Relaxed structures: P6/mmm YCu5(0001) on F-43m CdS(111)A

3 cells of YCu5(0001) on 4 of CdS(111)A, with [01-10] along [10-1]; the film is strained by −4.2% and −4.2% in the plane and +3.3% along its normal. The learned potential PET-MAD placed the film on the substrate, for up to three pairs of terminations. DFT then relaxed up to 6 Å on each side of the interface, with the rest of the substrate held and the rest of the film rigid, and the same atoms of each slab alone.

The interface (28 Cd, 45 Cu, 28 S and 9 Y atoms), relaxed in r2SCAN+rVV10:
110
Lattice="8.2902 0 0 -4.1451 7.1795 0 0 0 48" pbc="T T F"
Cd 2.061 1.176 6.658
S 2.071 5.981 7.475
S 0.082 2.338 7.644
S 4.052 2.338 7.624
S -2.072 6.07 7.653
Cd 6.21 3.574 8.275
Cd 2.069 3.78 8.58
Cd 0.167 7.077 8.586
Cd 3.975 7.074 8.592
S 6.218 3.588 10.887
S 2.072 3.595 11.089
S 0.005 7.177 11.093
S 4.141 7.179 11.097
Cd 2.072 1.197 11.872
Cd 6.218 1.197 11.872
Cd 0 4.786 11.872
Cd 4.145 4.786 11.872
S 2.072 1.197 14.41
S 6.218 1.197 14.41
S 0 4.786 14.41
S 4.145 4.786 14.41
Cd 0 2.393 15.256
Cd 4.145 2.393 15.256
Cd -2.073 5.983 15.256
Cd 2.072 5.983 15.256
S 0 2.393 17.795
S 4.145 2.393 17.795
S -2.073 5.983 17.795
S 2.072 5.983 17.795
Cd 0 0 18.641
Cd 4.145 0 18.641
Cd -2.073 3.59 18.641
Cd 2.072 3.59 18.641
S 0 0 21.179
S 4.145 0 21.179
S -2.073 3.59 21.179
S 2.072 3.59 21.179
Cd 2.072 1.197 22.025
Cd 6.218 1.197 22.025
Cd 0 4.786 22.025
Cd 4.145 4.786 22.025
S -0.007 4.787 24.544
S 2.108 1.22 24.555
S 6.174 1.217 24.555
S 4.139 4.738 24.555
Cd -0.003 2.375 25.32
Cd -2.093 5.991 25.322
Cd 2.083 5.988 25.321
Cd 4.143 2.39 25.535
S -0.006 2.35 27.838
S -2.141 6.017 27.837
S 2.103 6.002 27.838
S 4.152 2.384 28.13
Cd 1.965 3.647 28.951
Cd -1.961 3.664 28.957
Cd -0.013 7.038 28.957
Y 8.267 0.009 29.208
Y 4.159 2.38 30.987
Cu 2.504 0.006 31.169
Cu 1.276 2.219 31.166
Cu 7.028 2.176 31.171
Cu 2.857 4.957 31.166
Cu 5.388 5 31.169
Cu 1.627 7.177 31.171
Y -0.023 4.795 31.419
Cu 4.136 0.026 33.157
Cu 2.068 1.201 33.232
Cu 6.196 1.204 33.25
Cu 2.08 3.581 33.197
Cu 6.186 3.578 33.157
Cu 4.135 4.78 33.232
Cu -0.011 2.408 33.254
Cu -2.06 5.971 33.268
Cu 2.05 5.978 33.254
Y 4.14 2.391 35.166
Cu 2.756 0.004 35.294
Cu 5.524 0.002 35.3
Cu 1.38 2.397 35.298
Cu 6.901 2.387 35.3
Y -0.008 4.786 35.267
Cu 2.755 4.779 35.298
Cu 5.516 4.783 35.294
Y 4.141 7.177 35.318
Cu 2.065 1.197 37.357
Cu 6.207 1.198 37.359
Cu -0.008 2.391 37.357
Cu 2.062 3.591 37.359
Cu 6.21 3.59 37.357
Cu 4.137 4.785 37.357
Cu -2.083 5.984 37.359
Cu 2.065 5.983 37.357
Cu -0.008 7.178 37.357
Cu 2.762 0.003 39.391
Cu 5.52 0.002 39.391
Cu -1.383 2.396 39.391
Cu 1.375 2.395 39.391
Cu 2.762 4.789 39.391
Cu 5.52 4.789 39.391
Y 8.287 0.003 39.529
Y 4.142 2.396 39.529
Y -0.003 4.789 39.529
Cu 2.065 1.198 41.419
Cu 6.204 1.199 41.42
Cu -0.009 2.388 41.423
Cu 2.059 3.592 41.42
Cu 6.21 3.591 41.419
Cu 4.136 4.781 41.423
Cu -2.086 5.985 41.42
Cu 2.065 5.984 41.419
Cu -0.009 7.174 41.423

The strained slab of P6/mmm YCu5(0001) alone (45 Cu and 9 Y atoms), relaxed in r2SCAN+rVV10:
54
Lattice="8.2902 0 0 -4.1451 7.1795 0 0 0 25.6" pbc="T T F"
Y 8.282 0.003 7.237
Cu 5.665 0.016 8.127
Cu 1.302 2.273 8.117
Cu 6.96 2.263 8.126
Cu -2.833 4.92 8.125
Cu 2.826 4.911 8.116
Cu -1.538 7.168 8.126
Y 4.13 2.398 8.154
Y -0.002 4.786 8.155
Cu 4.136 0.001 10.108
Cu 2.064 3.591 10.113
Cu 6.209 3.591 10.109
Cu 2.07 1.198 10.185
Cu 6.194 1.206 10.203
Cu -0.011 2.401 10.185
Cu 4.139 4.78 10.185
Cu -2.065 5.974 10.203
Cu 2.059 5.983 10.186
Cu 2.762 0.002 12.245
Cu 5.511 0.001 12.244
Y 8.281 0.002 12.178
Cu 1.377 2.401 12.235
Y 4.132 2.397 12.197
Cu 6.897 2.401 12.244
Y -0.004 4.786 12.2
Cu 2.751 4.781 12.235
Cu 5.522 4.782 12.244
Cu 4.138 0 14.308
Cu 2.066 1.198 14.308
Cu 6.207 1.199 14.311
Cu -0.007 2.393 14.308
Cu 2.062 3.593 14.311
Cu 6.211 3.591 14.308
Cu 4.138 4.786 14.308
Cu -2.083 5.986 14.311
Cu 2.066 5.984 14.308
Cu 2.762 0.005 16.342
Cu 5.521 0.004 16.343
Cu -1.383 2.398 16.342
Cu 1.375 2.397 16.343
Cu 2.762 4.791 16.342
Cu 5.521 4.79 16.343
Y -0.003 0.004 16.48
Y 4.142 2.397 16.48
Y -0.003 4.791 16.48
Cu 2.066 1.199 18.37
Cu 6.205 1.201 18.371
Cu -0.009 2.389 18.374
Cu 2.059 3.594 18.371
Cu 6.211 3.592 18.37
Cu 4.136 4.782 18.374
Cu -2.086 5.987 18.371
Cu 2.066 5.985 18.37
Cu -0.009 7.176 18.374

The interface (28 Cd, 45 Cu, 28 S and 9 Y atoms), relaxed in r2SCAN+rVV10:
110
Lattice="8.2902 0 0 -4.1451 7.1795 0 0 0 48" pbc="T T F"
S 4.142 2.344 6.857
S -2.031 6.013 6.86
S 2.023 6.007 6.858
Cd 4.143 0.003 7.811
Cd 5.827 3.816 7.847
Cd 4.139 6.735 7.849
Cd 2.458 3.814 7.853
S -0.002 0.014 10.34
S -2.066 3.585 10.34
S 2.059 3.585 10.343
S 4.142 0 10.376
Cd 2.086 1.189 11.182
Cd 6.199 1.188 11.181
Cd -0.005 4.804 11.182
Cd 4.142 4.788 11.2
S 2.072 1.197 13.723
S 6.218 1.197 13.723
S 0 4.786 13.723
S 4.145 4.786 13.723
Cd 0 2.393 14.57
Cd 4.145 2.393 14.57
Cd -2.073 5.983 14.57
Cd 2.072 5.983 14.57
S 0 2.393 17.108
S 4.145 2.393 17.108
S -2.073 5.983 17.108
S 2.072 5.983 17.108
Cd 0 0 17.954
Cd 4.145 0 17.954
Cd -2.073 3.59 17.954
Cd 2.072 3.59 17.954
S 0 0 20.492
S 4.145 0 20.492
S -2.073 3.59 20.492
S 2.072 3.59 20.492
Cd 2.072 1.197 21.338
Cd 6.218 1.197 21.338
Cd 0 4.786 21.338
Cd 4.145 4.786 21.338
S 2.072 1.197 23.877
S 6.218 1.197 23.877
S 0 4.786 23.877
S 4.145 4.786 23.877
Cd -0.033 2.386 24.612
Cd 4.181 2.387 24.611
Cd 2.074 5.991 24.72
Cd -2.072 5.977 24.904
Cd 2.088 3.067 27.014
S -0.35 2.5 27.091
S 4.523 2.492 27.087
S 2.084 5.678 27.285
S -2.072 6.457 27.466
Cd 4.513 0.257 28.387
Cd 7.942 0.262 28.391
Cd -2.046 4.083 28.548
S 2.083 2.246 29.46
Y 2.075 4.85 29.968
Y -2.059 6.894 30.383
Cu -0.67 4.518 30.963
Cu 4.826 4.513 30.959
Cu 0.594 6.917 30.977
Cu 3.568 6.939 30.977
Y 6.224 2.072 31.096
Cu 0.632 2.25 31.061
Cu 3.533 2.297 31.054
Cu 0.017 0.961 33.042
Cu 4.146 0.961 33.017
Cu -2.061 4.558 33.048
Cu -0.012 5.743 32.998
Cu 4.176 5.744 32.989
Cu 2.081 6.907 32.972
Cu 2.084 2.159 33.067
Cu -0.01 3.358 33.058
Cu 4.175 3.356 33.068
Y 2.091 4.556 35.034
Y -2.065 6.938 34.971
Cu 0.698 2.157 35.122
Cu 3.472 2.152 35.12
Y 6.231 2.174 35.1
Cu -0.655 4.567 35.117
Cu 4.834 4.562 35.112
Cu 0.712 6.946 35.088
Cu 3.454 6.952 35.09
Cu 0.01 0.966 37.176
Cu 4.159 0.965 37.174
Cu 2.086 2.16 37.174
Cu 0.014 3.358 37.174
Cu 4.155 3.36 37.176
Cu -2.059 4.553 37.174
Cu 0.01 5.753 37.176
Cu 4.159 5.751 37.174
Cu 2.086 6.946 37.174
Cu 0.71 2.165 39.207
Cu 3.468 2.164 39.208
Cu -0.677 4.557 39.208
Cu 4.855 4.558 39.207
Cu 0.71 6.951 39.207
Cu 3.468 6.95 39.208
Y 6.235 2.164 39.346
Y 2.09 4.558 39.346
Y -2.055 6.951 39.346
Cu 0.007 0.968 41.236
Cu 4.159 0.966 41.236
Cu 2.084 2.156 41.24
Cu 0.014 3.359 41.236
Cu 4.152 3.361 41.236
Cu -2.061 4.549 41.24
Cu 0.007 5.754 41.236
Cu 4.159 5.752 41.236
Cu 2.084 6.943 41.24

The interface (28 Cd, 45 Cu, 28 S and 9 Y atoms), relaxed in r2SCAN+rVV10:
110
Lattice="8.2902 0 0 -4.1451 7.1795 0 0 0 48" pbc="T T F"
S 4.142 2.344 7.058
S -2.031 6.013 7.061
S 2.023 6.007 7.058
Cd 4.143 0.003 8.012
Cd 5.827 3.816 8.048
Cd 4.139 6.735 8.05
Cd 2.458 3.814 8.053
S -0.002 0.014 10.541
S -2.066 3.585 10.54
S 2.059 3.585 10.543
S 4.142 0 10.577
Cd 2.086 1.189 11.383
Cd 6.199 1.188 11.381
Cd -0.005 4.804 11.382
Cd 4.142 4.788 11.401
S 2.072 1.197 13.924
S 6.218 1.197 13.924
S 0 4.786 13.924
S 4.145 4.786 13.924
Cd 0 2.393 14.77
Cd 4.145 2.393 14.77
Cd -2.073 5.983 14.77
Cd 2.072 5.983 14.77
S 0 2.393 17.308
S 4.145 2.393 17.308
S -2.073 5.983 17.308
S 2.072 5.983 17.308
Cd 0 0 18.154
Cd 4.145 0 18.154
Cd -2.073 3.59 18.154
Cd 2.072 3.59 18.154
S 0 0 20.693
S 4.145 0 20.693
S -2.073 3.59 20.693
S 2.072 3.59 20.693
Cd 2.072 1.197 21.539
Cd 6.218 1.197 21.539
Cd 0 4.786 21.539
Cd 4.145 4.786 21.539
S 2.072 1.197 24.077
S 6.218 1.197 24.077
S 0 4.786 24.077
S 4.145 4.786 24.077
Cd -0.006 2.377 24.921
Cd 4.152 2.389 24.865
Cd -2.079 5.986 24.929
Cd 2.084 5.996 24.919
S -0.095 2.23 27.446
S 4.027 2.454 27.39
S 2.174 6.153 27.443
S -2.076 5.974 27.472
Cd 1.896 3.697 27.911
Cd 4.146 0.076 28.283
Cd 6.14 3.535 28.301
Cd -3.964 7.089 28.872
S 0.474 4.537 30.112
Cu 2.597 0.968 30.643
Cu 4.63 4.486 30.645
Cu -1.657 5.771 30.563
Cu 6.647 0.977 30.695
Cu 0.479 2.079 30.684
Cu 2.606 5.766 30.688
Cu -1.553 3.367 30.837
Cu 2.517 3.36 30.762
Cu 0.477 6.884 30.831
Y -3.689 6.944 32.41
Y 4.627 2.144 32.465
Cu -0.916 2.113 32.825
Cu 1.872 2.114 32.78
Y 0.491 4.53 32.823
Cu 3.274 4.542 32.782
Cu -2.298 4.601 32.788
Cu -0.963 6.912 32.785
Cu 1.879 6.959 32.824
Cu 2.541 0.949 34.819
Cu 0.477 2.146 34.831
Cu -1.609 3.348 34.82
Cu 2.566 3.332 34.817
Cu 4.618 4.546 34.821
Cu -1.616 5.748 34.846
Cu 2.549 5.735 34.83
Cu 0.465 6.941 34.819
Cu 6.689 0.952 34.861
Cu -0.91 2.149 36.89
Cu 1.854 2.148 36.89
Y 4.619 2.147 36.926
Cu -2.291 4.541 36.89
Y 0.474 4.54 36.926
Cu 3.236 4.542 36.89
Y -3.671 6.933 36.926
Cu -0.909 6.936 36.89
Cu 1.854 6.934 36.89
Cu 2.546 0.951 38.955
Cu 6.691 0.951 38.954
Cu 0.474 2.148 38.955
Cu -1.599 3.344 38.955
Cu 2.546 3.344 38.954
Cu 4.619 4.541 38.955
Cu -1.599 5.738 38.954
Cu 2.546 5.738 38.955
Cu 0.474 6.934 38.955
Cu -0.91 2.148 41.01
Cu 1.852 2.146 41.011
Y 4.616 2.148 41.012
Cu -2.293 4.539 41.011
Y 0.471 4.541 41.012
Cu 3.235 4.541 41.01
Y -3.675 6.934 41.012
Cu -0.91 6.934 41.01
Cu 1.852 6.932 41.011

The strained slab of P6/mmm YCu5(0001) alone (45 Cu and 9 Y atoms), relaxed in r2SCAN+rVV10:
54
Lattice="8.2902 0 0 -4.1451 7.1795 0 0 0 24" pbc="T T F"
Cu 2.538 0.953 6.858
Cu 6.682 0.953 6.869
Cu 0.465 2.149 6.858
Cu -1.607 3.347 6.858
Cu 2.537 3.347 6.869
Cu 4.61 4.542 6.858
Cu -1.608 5.74 6.869
Cu 2.538 5.74 6.858
Cu 0.465 6.935 6.858
Y 4.611 2.15 8.774
Y 0.465 4.543 8.774
Y -3.68 6.936 8.774
Cu -0.918 2.146 8.893
Cu 1.849 2.153 8.893
Cu -2.296 4.546 8.893
Cu 3.227 4.539 8.893
Cu -0.918 6.932 8.893
Cu 1.849 6.94 8.893
Cu 2.539 0.953 10.934
Cu 6.684 0.953 10.933
Cu 0.466 2.15 10.934
Cu -1.607 3.347 10.934
Cu 2.539 3.346 10.933
Cu 4.611 4.543 10.934
Cu -1.606 5.74 10.933
Cu 2.539 5.74 10.934
Cu 0.466 6.936 10.934
Cu 1.848 2.149 12.988
Y 4.613 2.148 13.024
Cu -0.916 2.151 12.988
Cu -2.297 4.542 12.988
Y 0.468 4.541 13.024
Cu 3.229 4.544 12.988
Y -3.677 6.935 13.024
Cu -0.916 6.937 12.988
Cu 1.848 6.936 12.988
Cu 2.54 0.953 15.053
Cu 6.685 0.953 15.052
Cu 0.468 2.149 15.053
Cu -1.605 3.346 15.053
Cu 2.54 3.346 15.052
Cu 4.613 4.542 15.053
Cu -1.605 5.739 15.052
Cu 2.54 5.739 15.053
Cu 0.467 6.935 15.053
Cu -0.916 2.149 17.108
Cu 1.846 2.147 17.109
Y 4.609 2.149 17.11
Cu -2.299 4.54 17.109
Y 0.464 4.542 17.11
Cu 3.229 4.542 17.108
Y -3.681 6.935 17.11
Cu -0.916 6.935 17.108
Cu 1.846 6.934 17.109
